Relaxed structures from a DFT study of acac adsorbed on Mo(321)

They can include metastable forms and reference structures, such as a clean host or a free molecule. Learned potentials proposed many of the starting structures, and made any amorphous part.

A slab (C5H7Mo66O2), relaxed in rev-vdW-DF2 with the first 30 atoms held:
80
Lattice="9.9571 0 0 -1.9914 11.1768 0 0 0 25" pbc="T T F"
Mo 0 0 6
Mo 7.966 1.863 6
Mo 5.974 3.726 6
Mo 3.983 5.588 6
Mo 1.991 7.451 6
Mo 0 9.314 6
Mo 2.987 0.532 6.841
Mo 0.996 2.395 6.841
Mo 8.961 4.258 6.841
Mo 6.97 6.121 6.841
Mo 4.978 7.983 6.841
Mo 2.987 9.846 6.841
Mo 5.974 1.065 7.683
Mo 3.983 2.927 7.683
Mo 1.991 4.79 7.683
Mo 0 6.653 7.683
Mo 7.966 8.516 7.683
Mo 5.974 10.379 7.683
Mo 8.961 1.597 8.525
Mo 6.97 3.46 8.525
Mo 4.978 5.322 8.525
Mo 2.987 7.185 8.525
Mo 0.996 9.048 8.525
Mo -0.996 10.911 8.525
Mo 3.983 0.266 9.366
Mo 1.991 2.129 9.366
Mo 0 3.992 9.366
Mo 7.966 5.854 9.366
Mo 5.974 7.717 9.366
Mo 3.983 9.58 9.366
Mo 6.991 0.803 10.213
Mo 4.993 2.66 10.223
Mo 3.005 4.52 10.227
Mo 1.018 6.378 10.215
Mo -0.98 8.239 10.212
Mo 6.99 10.113 10.213
Mo 7.984 3.177 11.031
Mo 6.009 5.029 11.045
Mo 0.036 1.318 11.077
Mo 4.028 6.892 11.07
Mo 2.033 8.753 11.067
Mo 0.034 10.626 11.064
Mo 3.027 1.851 11.9
Mo 1.031 3.717 11.925
Mo -0.979 5.577 11.921
Mo 6.983 7.435 11.868
Mo 5.021 9.308 11.891
Mo 3.023 11.152 11.902
Mo 5.996 2.383 12.75
Mo 7.988 0.536 12.781
Mo 4.036 4.243 12.782
Mo 2.037 6.097 12.786
Mo 0.003 7.965 12.765
Mo 7.991 9.808 12.768
Mo 0.983 1.056 13.489
Mo 8.929 2.91 13.543
Mo 4.987 6.707 13.462
Mo 2.955 8.546 13.482
Mo 0.96 10.395 13.477
Mo 7.031 4.825 13.57
Mo 3.963 1.569 14.206
Mo 5.972 9.024 14.211
Mo 3.948 10.881 14.215
Mo 1.937 3.394 14.277
Mo 0.098 5.422 14.267
Mo 7.963 7.201 14.336
C 8.034 3.771 15.62
C 9.354 3.13 15.76
O 0.535 3.961 15.783
C 7.685 5.206 15.813
O 8.772 6.117 15.898
H 7.23 3.111 15.964
H 8.623 1.252 16.541
H 0.442 1.385 16.503
C 9.466 1.941 16.688
H 5.738 4.852 16.684
H 6.315 6.527 16.85
C 6.628 5.472 16.867
H 9.471 2.286 17.739
H 7.028 5.242 17.871

A slab (C5H7Mo66O2), relaxed in rev-vdW-DF2 with the first 30 atoms held:
80
Lattice="9.9571 0 0 -1.9914 11.1768 0 0 0 25" pbc="T T F"
Mo 0 0 6
Mo 7.966 1.863 6
Mo 5.974 3.726 6
Mo 3.983 5.588 6
Mo 1.991 7.451 6
Mo 0 9.314 6
Mo 2.987 0.532 6.841
Mo 0.996 2.395 6.841
Mo 8.961 4.258 6.841
Mo 6.97 6.121 6.841
Mo 4.978 7.983 6.841
Mo 2.987 9.846 6.841
Mo 5.974 1.065 7.683
Mo 3.983 2.927 7.683
Mo 1.991 4.79 7.683
Mo 0 6.653 7.683
Mo 7.966 8.516 7.683
Mo 5.974 10.379 7.683
Mo 8.961 1.597 8.525
Mo 6.97 3.46 8.525
Mo 4.978 5.322 8.525
Mo 2.987 7.185 8.525
Mo 0.996 9.048 8.525
Mo -0.996 10.911 8.525
Mo 3.983 0.266 9.366
Mo 1.991 2.129 9.366
Mo 0 3.992 9.366
Mo 7.966 5.854 9.366
Mo 5.974 7.717 9.366
Mo 3.983 9.58 9.366
Mo 6.994 0.801 10.213
Mo 5.005 2.661 10.218
Mo 3.011 4.526 10.221
Mo 1.014 6.378 10.219
Mo -0.982 8.24 10.223
Mo 6.99 10.111 10.215
Mo 0.038 1.296 11.066
Mo 8.011 3.172 11.068
Mo 6.016 5.033 11.072
Mo 4.022 6.897 11.071
Mo 2.026 8.75 11.066
Mo 0.04 10.615 11.065
Mo 3.024 1.845 11.9
Mo 1.032 3.71 11.891
Mo -0.977 5.593 11.931
Mo 6.968 7.473 11.894
Mo 4.994 9.31 11.859
Mo 3.015 11.164 11.894
Mo 7.983 0.474 12.764
Mo 6.005 2.38 12.766
Mo 4.005 4.249 12.768
Mo 1.99 6.099 12.788
Mo 0.01 7.972 12.755
Mo 7.979 9.796 12.783
Mo 0.968 1.076 13.472
Mo 8.959 2.952 13.467
Mo 6.956 4.809 13.458
Mo 4.972 6.71 13.46
Mo 2.984 8.552 13.463
Mo 0.962 10.397 13.468
Mo 3.95 1.568 14.218
Mo 1.974 3.419 14.22
Mo 3.932 10.906 14.202
Mo 0.013 5.266 14.293
Mo 7.837 7.159 14.415
Mo 6.004 9.037 14.405
O -0.709 6.379 15.95
H 8.277 3.885 16.324
C 7.317 8.458 16.343
O 6.14 9.215 16.341
H -1.32 10.158 16.293
C 8.03 6.029 16.472
C 7.097 7.056 16.656
H -0.509 8.632 16.75
C -1.434 9.215 16.848
H 6.083 6.765 16.946
C 7.831 4.639 16.993
H 6.763 4.413 17.117
H -1.59 9.454 17.915
H 8.324 4.55 17.977

A slab (C5H7Mo66O2), relaxed in rev-vdW-DF2 with the first 30 atoms held:
80
Lattice="9.9571 0 0 -1.9914 11.1768 0 0 0 25" pbc="T T F"
Mo 0 0 6
Mo 7.966 1.863 6
Mo 5.974 3.726 6
Mo 3.983 5.588 6
Mo 1.991 7.451 6
Mo 0 9.314 6
Mo 2.987 0.532 6.841
Mo 0.996 2.395 6.841
Mo 8.961 4.258 6.841
Mo 6.97 6.121 6.841
Mo 4.978 7.983 6.841
Mo 2.987 9.846 6.841
Mo 5.974 1.065 7.683
Mo 3.983 2.927 7.683
Mo 1.991 4.79 7.683
Mo 0 6.653 7.683
Mo 7.966 8.516 7.683
Mo 5.974 10.379 7.683
Mo 8.961 1.597 8.525
Mo 6.97 3.46 8.525
Mo 4.978 5.322 8.525
Mo 2.987 7.185 8.525
Mo 0.996 9.048 8.525
Mo -0.996 10.911 8.525
Mo 3.983 0.266 9.366
Mo 1.991 2.129 9.366
Mo 0 3.992 9.366
Mo 7.966 5.854 9.366
Mo 5.974 7.717 9.366
Mo 3.983 9.58 9.366
Mo 6.992 0.799 10.218
Mo 5.001 2.659 10.218
Mo 3.005 4.516 10.218
Mo 1.01 6.379 10.221
Mo -0.979 8.249 10.211
Mo 6.99 10.117 10.213
Mo 0.041 1.31 11.072
Mo 8.008 3.175 11.074
Mo 6.009 5.033 11.067
Mo 4.018 6.89 11.065
Mo 2.029 8.754 11.066
Mo 0.036 10.62 11.066
Mo 3.022 1.845 11.9
Mo 1.018 3.721 11.922
Mo -0.997 5.6 11.883
Mo 6.976 7.455 11.854
Mo 5.013 9.3 11.898
Mo 3.021 11.158 11.905
Mo 7.985 0.518 12.767
Mo 5.997 2.383 12.773
Mo 3.996 4.234 12.791
Mo 1.98 6.1 12.764
Mo 0.001 7.951 12.762
Mo 7.979 9.812 12.771
Mo 0.974 1.092 13.484
Mo 8.947 2.977 13.47
Mo 6.977 4.847 13.462
Mo 4.974 6.687 13.467
Mo 2.947 8.535 13.473
Mo 0.964 10.393 13.474
Mo 3.952 1.568 14.233
Mo 5.971 9.007 14.217
Mo 3.948 10.88 14.216
Mo 2.024 3.406 14.283
Mo 7.983 7.193 14.31
Mo -0.014 5.316 14.362
O 1.337 4.656 15.87
O -0.691 6.554 15.923
H 3.829 4.889 16.816
H -0.543 9.057 16.858
C 1.745 5.258 16.969
C -0.068 6.993 16.998
C 3.012 4.729 17.546
C 1.075 6.364 17.5
C -0.639 8.233 17.592
H 2.939 3.64 17.698
H 8.24 8.107 17.782
H 1.51 6.803 18.398
H 3.269 5.219 18.492
H -0.132 8.518 18.521

A slab (C5H7Mo66O2), relaxed in rev-vdW-DF2 with the first 30 atoms held:
80
Lattice="9.9571 0 0 -1.9914 11.1768 0 0 0 25" pbc="T T F"
Mo 0 0 6
Mo 7.966 1.863 6
Mo 5.974 3.726 6
Mo 3.983 5.588 6
Mo 1.991 7.451 6
Mo 0 9.314 6
Mo 2.987 0.532 6.841
Mo 0.996 2.395 6.841
Mo 8.961 4.258 6.841
Mo 6.97 6.121 6.841
Mo 4.978 7.983 6.841
Mo 2.987 9.846 6.841
Mo 5.974 1.065 7.683
Mo 3.983 2.927 7.683
Mo 1.991 4.79 7.683
Mo 0 6.653 7.683
Mo 7.966 8.516 7.683
Mo 5.974 10.379 7.683
Mo 8.961 1.597 8.525
Mo 6.97 3.46 8.525
Mo 4.978 5.322 8.525
Mo 2.987 7.185 8.525
Mo 0.996 9.048 8.525
Mo -0.996 10.911 8.525
Mo 3.983 0.266 9.366
Mo 1.991 2.129 9.366
Mo 0 3.992 9.366
Mo 7.966 5.854 9.366
Mo 5.974 7.717 9.366
Mo 3.983 9.58 9.366
Mo 6.996 0.798 10.221
Mo 5.008 2.663 10.217
Mo 3.008 4.518 10.207
Mo 1.009 6.381 10.213
Mo -0.984 8.242 10.212
Mo 6.989 10.099 10.226
Mo 4.006 6.898 11.03
Mo 0.036 1.304 11.064
Mo 7.999 3.193 11.094
Mo 6.011 5.046 11.07
Mo 2.034 8.764 11.06
Mo 0.037 10.625 11.068
Mo 3.035 1.834 11.891
Mo 1.036 3.699 11.886
Mo -0.969 5.588 11.926
Mo 6.991 7.423 11.926
Mo 5.011 9.285 11.904
Mo 3.044 11.171 11.901
Mo 4 4.236 12.743
Mo 2.007 6.098 12.732
Mo 7.998 0.502 12.781
Mo 6.011 2.42 12.793
Mo 0.066 7.98 12.763
Mo 7.973 9.8 12.789
Mo 0.964 1.075 13.483
Mo 8.968 2.946 13.473
Mo 4.872 6.616 13.493
Mo 2.968 8.596 13.452
Mo 0.964 10.42 13.489
Mo 6.931 4.821 13.662
Mo 3.962 1.573 14.209
Mo 1.99 3.424 14.199
Mo 0.037 5.279 14.249
Mo 3.989 10.889 14.232
Mo 8.135 7.247 14.289
Mo 5.96 9.03 14.275
H 3.731 6.648 15.241
C 5.942 6.242 15.551
O 6.552 7.525 15.704
O -1.057 6.007 15.925
C 6.686 5.062 16.003
C 4.497 6.266 16.003
C 8.067 4.967 16.203
H 4.138 5.266 16.279
H 6.09 4.23 16.383
H -0.281 3.64 16.78
H 4.388 6.977 16.837
H 8.039 2.957 16.985
C 8.64 3.873 17.061
H 8.639 4.212 18.112
